Relaxed surfaces of BeZnTe2 (Pna21)

Miller indices refer to the conventional cell with roughly a = 7.2 Å, b = 8.3 Å, c = 6.8 Å. A slab's termination, or an adsorbate's site, needn't be the most stable one. Unless it was free, the lattice is the bulk crystal's, which may come from another functional.

A (010) slab (8 Be, 16 Te and 8 Zn atoms), relaxed in r2SCAN:
32
Lattice="6.839 0 0 0 7.1624 0 0 0 28.9931" pbc="T T F"
Te 2.687 4.193 6.982
Te 5.861 6.74 7.195
Zn 0.262 4.558 7.724
Be 3.626 6.209 7.758
Te 2.432 0.528 9.2
Be 6.78 0.522 9.247
Zn 3.391 3.01 9.222
Te 6.036 2.883 9.418
Te 6.035 6.479 11.272
Be 6.802 4.139 11.395
Zn 3.391 6.552 11.404
Te 2.435 4.088 11.462
Zn 6.813 0.617 13.437
Te 5.851 3.072 13.372
Be 3.387 3.024 13.454
Te 2.614 0.691 13.565
Te 2.614 4.273 15.428
Be 3.387 6.605 15.539
Zn 6.813 4.198 15.556
Te 5.851 6.653 15.621
Te 2.435 0.507 17.531
Be 6.802 0.558 17.599
Zn 3.391 2.97 17.589
Te 6.035 2.898 17.721
Te 6.036 6.464 19.575
Be 6.78 4.103 19.746
Te 2.432 4.109 19.793
Zn 3.391 6.591 19.771
Be 3.626 2.628 21.235
Zn 0.262 0.977 21.269
Te 5.861 3.159 21.798
Te 2.687 0.611 22.011

A (010) slab (8 Be, 16 Te and 8 Zn atoms), relaxed in r2SCAN:
32
Lattice="6.839 0 0 0 7.1624 0 0 0 28.9941" pbc="T T F"
Te 5.858 3.163 6.981
Te 2.693 0.609 7.192
Zn 0.227 1.038 7.737
Be 3.676 2.69 7.749
Zn 6.784 4.154 9.228
Te 2.61 4.273 9.197
Be 3.382 6.634 9.244
Te 5.855 6.632 9.423
Te 2.431 0.504 11.268
Be 6.8 0.555 11.409
Zn 3.389 2.961 11.388
Te 6.035 2.9 11.466
Be 6.802 4.143 13.445
Te 6.035 6.477 13.376
Zn 3.395 6.547 13.45
Te 2.428 4.093 13.563
Te 5.847 3.069 15.431
Zn 6.814 0.616 15.544
Be 3.382 3.019 15.549
Te 2.616 0.686 15.618
Te 2.615 4.263 17.528
Zn 6.808 4.202 17.606
Be 3.38 6.607 17.585
Te 5.85 6.659 17.726
Te 2.435 0.53 19.571
Be 6.801 0.528 19.75
Te 6.03 2.89 19.797
Zn 3.365 3.009 19.766
Be 0.256 4.472 21.245
Zn 3.646 6.124 21.257
Te 6.112 6.553 21.802
Te 2.438 4 22.013

A (100) slab (8 Be, 16 Te and 8 Zn atoms), relaxed in r2SCAN:
32
Lattice="6.839 0 0 0 8.3065 0 0 0 26.3719" pbc="T T F"
Te 6.168 7.17 6.967
Te 5.901 3.216 7.14
Zn 3.781 7.261 7.755
Be 3.698 3.142 7.857
Zn 6.704 1.031 8.349
Te 2.421 5.105 8.286
Be 6.724 5.201 8.31
Te 2.582 1.137 8.52
Te 6.035 5.282 10.692
Zn 3.398 5.181 10.791
Te 5.842 0.938 10.869
Be 3.38 1.035 10.872
Be 6.783 7.261 11.94
Te 2.415 7.356 11.916
Zn 6.798 3.115 11.999
Te 2.602 3.016 12.089
Te 6.021 7.169 14.283
Be 3.363 3.107 14.432
Zn 3.378 7.269 14.373
Te 5.834 3.202 14.456
Te 2.422 5.091 15.503
Be 6.799 5.188 15.5
Zn 6.817 1.028 15.581
Te 2.616 1.129 15.68
Te 6.002 5.29 17.852
Zn 3.284 5.184 18.023
Be 3.304 1.048 18.062
Te 5.841 0.952 18.086
Be 0.279 7.296 18.515
Zn 0.362 3.108 18.617
Te 2.481 7.369 19.232
Te 2.749 3.016 19.405

A (320) slab (20 Be, 40 Te and 20 Zn atoms), relaxed in r2SCAN:
80
Lattice="6.839 0 0 0 28.7434 0 0 0 22.7903" pbc="T T F"
Te 6.083 25.728 6.985
Te 2.42 28.251 6.974
Te 5.838 4.248 7.145
Te 2.421 6.485 7.092
Te 6.077 18.328 7.093
Te 2.659 21.21 7.143
Te 5.842 11.216 7.249
Te 2.672 13.806 7.26
Zn 3.666 18.921 7.721
Zn 0.252 20.583 7.745
Zn 3.654 26.123 7.704
Be 0.235 27.742 7.712
Be 3.592 4.578 7.82
Be 0.175 6.194 7.781
Be 3.612 11.724 7.844
Zn 0.205 13.402 7.816
Zn 3.351 0.514 9.21
Zn 3.352 7.676 9.243
Te 6.009 7.803 9.235
Te 2.407 10.167 9.185
Be 6.77 17.39 9.241
Te 6.017 0.466 9.289
Zn 6.775 3.031 9.273
Be 6.76 10.169 9.251
Be 3.355 14.943 9.314
Te 2.411 17.224 9.258
Be 3.351 22.142 9.292
Zn 6.781 24.627 9.268
Te 2.594 3.073 9.383
Te 5.829 15.111 9.353
Te 5.834 22.145 9.406
Te 2.593 24.496 9.447
Zn 3.363 18.544 11.338
Te 6.015 18.604 11.267
Te 2.414 21.013 11.27
Be 6.777 20.954 11.333
Te 6.013 11.223 11.368
Zn 3.362 11.339 11.364
Zn 6.782 13.773 11.426
Te 2.593 13.888 11.423
Be 3.358 25.738 11.426
Te 5.834 25.851 11.426
Te 2.415 28.004 11.364
Be 6.777 28.117 11.364
Te 5.834 4.098 11.52
Be 3.358 4.157 11.458
Te 2.595 6.507 11.524
Zn 6.783 6.567 11.452
Te 6.013 0.615 13.343
Te 2.414 2.967 13.384
Te 2.409 10 13.437
Te 6.014 22.038 13.407
Zn 3.362 0.484 13.522
Be 6.771 2.969 13.498
Be 3.35 7.722 13.55
Te 5.83 7.888 13.532
Be 6.775 10.169 13.476
Be 3.341 14.943 13.539
Zn 6.772 17.435 13.547
Zn 3.355 22.08 13.518
Te 2.598 24.645 13.501
Te 5.826 14.945 13.606
Te 2.59 17.308 13.555
Zn 6.771 24.597 13.58
Be 0.193 13.388 14.947
Zn 3.672 4.528 15.045
Zn 3.624 11.709 14.974
Be 3.595 18.917 15.009
Be 0.173 20.533 14.97
Zn 0.247 6.191 15.069
Be 3.655 26.113 15.078
Zn 0.234 27.732 15.086
Te 6.091 11.305 15.531
Te 2.422 13.896 15.541
Te 6.079 3.902 15.647
Te 2.418 20.864 15.646
Te 2.657 6.784 15.697
Te 5.841 18.626 15.698
Te 5.839 25.604 15.817
Te 2.663 28.126 15.805

A (110) slab (8 Be, 16 Te and 8 Zn atoms), relaxed in r2SCAN with the first 12 atoms held:
32
Lattice="6.839 0 0 0 10.968 0 0 0 24.1905" pbc="T T F"
Te 6.071 1.946 10.152
Zn 3.431 1.909 10.27
Zn 0.012 8.201 11.207
Te 2.652 8.323 11.188
Te 6.071 5.708 11.636
Zn 3.431 5.83 11.617
Zn 0.012 1.155 12.554
Te 2.652 1.118 12.673
Be 3.42 9.777 13.016
Te 5.885 9.733 13.125
Te 2.465 4.914 13.896
Be 0 5.028 13.869
Te 2.757 7.51 7.129
Te 5.91 4.937 7.589
Zn 0.307 7.168 7.744
Be 3.688 5.57 8.083
Te 2.543 0.316 8.363
Be 3.361 9.071 8.932
Te 5.884 9.137 8.892
Be 0.319 0.169 9.012
Te 2.469 4.298 9.689
Be 6.82 4.28 9.753
Be 3.403 2.69 14.432
Te 5.888 2.823 14.369
Zn 3.758 6.765 15.145
Te 2.454 8.992 15.153
Be 6.775 8.867 15.265
Te 6.198 6.535 15.709
Zn 0.309 1.442 16.197
Zn 3.762 10.817 16.492
Te 2.713 2.168 16.718
Te 6.151 10.266 17.191

A (210) slab (16 Be, 32 Te and 16 Zn atoms), relaxed in r2SCAN with the first 24 atoms held:
64
Lattice="6.839 0 0 0 18.0913 0 0 0 26.804" pbc="T T F"
Be 3.42 14.035 11.236
Te 5.885 13.96 11.327
Zn 0.012 16.411 11.499
Te 2.652 16.34 11.601
Te 6.071 2.939 11.988
Zn 3.431 3.061 12.007
Zn 0.012 5.445 12.327
Te 2.652 5.568 12.345
Te 6.071 10.258 12.733
Zn 3.431 10.187 12.834
Te 2.465 12.638 13.006
Be 0 12.563 13.097
Be 3.42 17.349 13.707
Te 5.885 17.466 13.715
Te 2.465 1.504 13.906
Be 0 1.621 13.915
Be 3.42 6.407 14.525
Te 5.885 6.332 14.616
Zn 0.012 8.783 14.788
Te 2.652 8.712 14.889
Te 6.071 13.402 15.277
Zn 3.431 13.525 15.295
Zn 0.012 15.909 15.615
Te 2.652 16.031 15.633
Te 5.914 14.562 7.006
Te 2.487 16.808 7.198
Be 3.677 14.841 7.693
Be 0.24 16.431 7.846
Te 5.9 3.406 7.895
Te 2.73 5.972 8.198
Be 3.67 3.839 8.545
Te 6.182 10.5 8.542
Zn 0.262 5.514 8.706
Zn 6.742 13.02 8.984
Te 2.611 13.191 9.057
Zn 3.781 10.874 9.225
Zn 3.411 17.756 9.468
Te 6.068 17.885 9.452
Te 2.468 2.143 9.707
Be 6.822 2.136 9.76
Be 3.419 6.856 10.371
Te 5.891 7.035 10.427
Te 2.469 9.12 10.607
Be 6.829 9.325 10.569
Te 6.063 2.654 16.01
Zn 3.406 2.473 16.189
Te 2.474 4.977 16.297
Be 6.832 4.974 16.442
Be 3.412 9.677 17.046
Te 5.891 9.842 17.022
Te 2.469 11.948 17.193
Be 6.835 12.11 17.251
Zn 0.357 0.935 17.582
Te 5.865 16.825 17.939
Be 3.336 16.932 17.853
Zn 3.726 6.324 18.139
Te 2.756 1.161 18.339
Zn 0.304 7.983 18.362
Te 6.135 5.643 18.682
Zn 3.683 13.475 18.907
Te 2.716 8.487 19.061
Be 0.269 15.13 19.07
Te 6.149 13.006 19.419
Te 2.487 15.582 19.715

A (120) slab (12 Be, 24 Te and 12 Zn atoms), relaxed in r2SCAN:
48
Lattice="6.839 0 0 0 16.5589 0 0 0 22.9026" pbc="T T F"
Te 2.723 4.291 7.042
Te 2.463 16.539 6.951
Te 2.472 12.263 7.146
Te 2.733 8.291 7.229
Zn 0.345 4.114 7.843
Be 0.266 12.419 7.844
Be 0.316 16.498 7.822
Zn 0.303 8.314 7.871
Zn 3.267 2.063 8.327
Zn 3.26 14.458 8.338
Te 5.991 14.473 8.318
Be 3.302 6.232 8.419
Be 3.292 10.352 8.423
Te 5.822 10.481 8.384
Te 5.986 1.914 8.523
Te 5.823 6.202 8.599
Te 2.407 6.168 10.722
Te 2.594 10.453 10.795
Te 2.407 1.93 10.856
Be 6.776 2.025 10.885
Be 6.777 6.147 10.885
Zn 6.791 10.341 10.89
Te 2.596 14.501 10.932
Zn 6.791 14.504 10.898
Be 3.357 0.004 12.017
Te 5.826 0.099 12.046
Zn 3.372 4.084 12.005
Te 6.016 4.087 11.971
Zn 3.371 8.247 12.013
Be 3.358 12.441 12.018
Te 6.013 8.135 12.108
Te 5.826 12.42 12.181
Te 2.403 12.386 14.303
Te 2.566 0.115 14.379
Te 2.402 8.107 14.518
Be 6.711 8.236 14.48
Be 6.721 12.356 14.483
Te 2.571 4.115 14.584
Zn 6.679 4.13 14.565
Zn 6.686 16.525 14.576
Zn 3.722 10.274 15.032
Be 3.736 2.09 15.08
Be 3.685 6.168 15.059
Zn 3.765 14.474 15.059
Te 6.153 10.297 15.673
Te 5.891 6.325 15.757
Te 6.142 14.297 15.861
Te 5.882 2.049 15.952

A (210) slab (32 Be, 64 Te and 32 Zn atoms), relaxed in r2SCAN:
128
Lattice="6.839 0 0 0 36.1825 0 0 0 27.6218" pbc="T T F"
Te 5.862 32.65 7.011
Te 2.437 34.889 7.2
Be 3.628 32.925 7.707
Te 5.858 3.402 7.874
Te 5.858 21.482 7.897
Be 0.192 34.515 7.855
Te 2.687 5.971 8.185
Te 2.68 24.054 8.194
Be 3.63 3.836 8.531
Be 3.639 21.928 8.543
Te 6.132 28.591 8.534
Te 6.094 10.494 8.556
Zn 0.221 5.507 8.697
Zn 0.212 23.591 8.706
Te 2.673 13.336 8.942
Zn 6.7 31.106 8.981
Te 2.565 31.286 9.087
Zn 3.736 28.971 9.235
Zn 3.683 10.996 9.26
Te 6.124 17.799 9.272
Zn 0.265 12.653 9.489
Zn 3.371 35.85 9.459
Te 6.026 35.963 9.468
Te 2.427 2.142 9.698
Be 6.781 2.125 9.735
Be 6.708 20.12 9.748
Te 2.397 20.228 9.668
Zn 3.729 18.03 10.047
Be 3.376 6.869 10.351
Te 5.849 7.025 10.424
Be 3.371 24.952 10.358
Te 5.842 25.131 10.414
Te 2.432 9.135 10.599
Be 6.791 9.3 10.569
Te 2.424 27.215 10.617
Be 6.785 27.418 10.558
Be 3.37 14.001 11.183
Te 5.849 13.995 11.336
Te 5.831 32.044 11.325
Be 3.364 32.134 11.282
Zn 6.784 16.495 11.424
Zn 6.796 34.487 11.539
Te 2.599 16.316 11.631
Te 2.6 34.441 11.598
Te 6.028 2.94 11.951
Zn 3.384 3.051 12.01
Te 6.017 21.018 11.964
Zn 3.374 21.15 12
Zn 6.805 5.452 12.334
Te 2.612 5.571 12.316
Zn 6.788 23.535 12.312
Te 2.597 23.658 12.321
Te 6.03 10.268 12.724
Te 6.024 28.359 12.719
Zn 3.382 10.174 12.849
Zn 3.38 28.27 12.86
Te 2.426 12.64 13.004
Te 2.408 30.726 13.03
Be 6.791 12.582 13.119
Be 6.777 30.665 13.109
Be 3.374 17.333 13.741
Te 5.84 17.46 13.708
Be 3.356 35.441 13.714
Te 5.827 35.567 13.732
Te 2.42 1.51 13.914
Be 6.793 1.637 13.881
Te 2.407 19.586 13.89
Be 6.776 19.712 13.908
Be 3.372 6.388 14.503
Be 3.358 24.487 14.513
Te 5.845 6.33 14.617
Te 5.827 24.427 14.592
Zn 6.802 8.796 14.773
Zn 6.8 26.883 14.762
Te 2.61 8.702 14.898
Te 2.604 26.794 14.902
Te 6.031 13.399 15.306
Zn 3.385 13.518 15.288
Te 6.016 31.494 15.301
Zn 3.368 31.617 15.31
Zn 6.803 15.919 15.612
Zn 6.793 34.002 15.622
Te 2.609 16.03 15.671
Te 2.598 34.135 15.658
Te 6.018 2.655 15.991
Te 6.019 20.712 16.023
Zn 3.377 20.666 16.083
Zn 3.364 2.475 16.198
Te 2.43 4.975 16.286
Be 6.784 23.018 16.34
Te 2.412 23.109 16.296
Be 6.789 4.969 16.439
Te 5.851 9.835 17.023
Te 5.843 27.937 17.005
Be 3.371 9.67 17.053
Be 3.365 27.734 17.063
Te 2.43 11.945 17.198
Te 2.423 30.022 17.208
Be 6.796 12.101 17.27
Be 6.791 30.201 17.264
Zn 0.31 0.94 17.575
Be 3.362 16.845 17.887
Te 5.846 16.828 17.924
Be 3.289 35.033 17.874
Te 5.816 34.924 17.954
Zn 3.684 6.317 18.132
Te 2.606 19.189 18.154
Zn 6.79 19.302 18.163
Te 2.704 1.171 18.35
Zn 0.263 7.974 18.362
Zn 0.316 26.182 18.387
Te 5.984 23.866 18.534
Zn 3.28 24.046 18.641
Te 6.093 5.634 18.68
Zn 3.641 13.464 18.925
Zn 3.631 31.562 18.916
Te 2.675 8.476 19.066
Be 0.21 15.134 19.091
Te 2.713 26.562 19.088
Be 0.22 33.225 19.079
Te 6.107 12.999 19.436
Te 6.099 31.098 19.428
Te 2.439 15.568 19.747
Te 2.438 33.671 19.725
Be 3.611 20.638 19.767
Be 0.208 22.228 19.915
Te 5.856 20.264 20.422
Te 2.443 22.503 20.611

A (110) slab (16 Be, 32 Te and 16 Zn atoms), relaxed in r2SCAN:
64
Lattice="6.839 0 0 0 21.9361 0 0 0 25.5569" pbc="T T F"
Te 2.675 19.403 6.99
Te 6.076 16.561 7.472
Zn 0.285 18.881 7.707
Zn 3.665 17.261 7.994
Te 2.719 1.183 8.452
Te 2.668 12.141 8.465
Be 3.295 20.798 8.916
Te 5.839 9.594 8.953
Zn 0.291 0.987 9.07
Zn 0.204 11.847 9.097
Te 5.815 20.698 9.059
Be 3.61 10.212 9.44
Te 2.446 4.925 9.635
Be 6.774 16.02 9.748
Te 2.415 15.876 9.821
Be 3.273 2.716 10.273
Te 5.806 2.854 10.278
Be 3.358 13.641 10.267
Te 5.83 13.809 10.29
Be 0.244 4.863 10.398
Te 2.408 8.933 11.053
Be 6.758 8.948 11.117
Te 2.404 19.95 11.056
Be 6.775 19.896 11.198
Zn 3.36 6.475 11.503
Te 6.008 17.584 11.515
Te 6.021 6.63 11.577
Zn 3.359 17.557 11.645
Te 2.584 12.997 12.534
Zn 6.789 1.916 12.591
Te 2.592 2.044 12.556
Zn 6.771 12.876 12.59
Te 6.011 10.373 13.001
Zn 3.37 10.502 12.966
Te 6.003 21.357 13.023
Zn 3.352 21.478 12.967
Zn 6.778 16.797 13.912
Te 2.601 5.787 13.98
Te 2.589 16.77 14.042
Zn 6.78 5.943 14.054
Be 3.338 3.47 14.44
Be 3.355 14.458 14.359
Te 5.827 3.484 14.504
Te 5.824 14.404 14.5
Be 3.663 7.555 15.159
Te 2.387 9.564 15.279
Be 6.693 9.702 15.284
Te 2.41 20.545 15.267
Be 6.778 20.713 15.29
Te 5.834 18.478 15.736
Be 3.355 18.334 15.809
Te 5.865 7.493 15.922
Be 0.191 2.206 16.117
Zn 3.624 0.571 16.46
Zn 3.71 11.431 16.487
Te 2.395 13.656 16.498
Te 2.419 2.824 16.604
Be 6.714 13.556 16.641
Te 6.088 0.277 17.092
Te 6.138 11.235 17.105
Zn 0.246 17.093 17.562
Zn 3.704 15.473 17.85
Te 2.657 17.793 18.085
Te 6.095 14.951 18.567
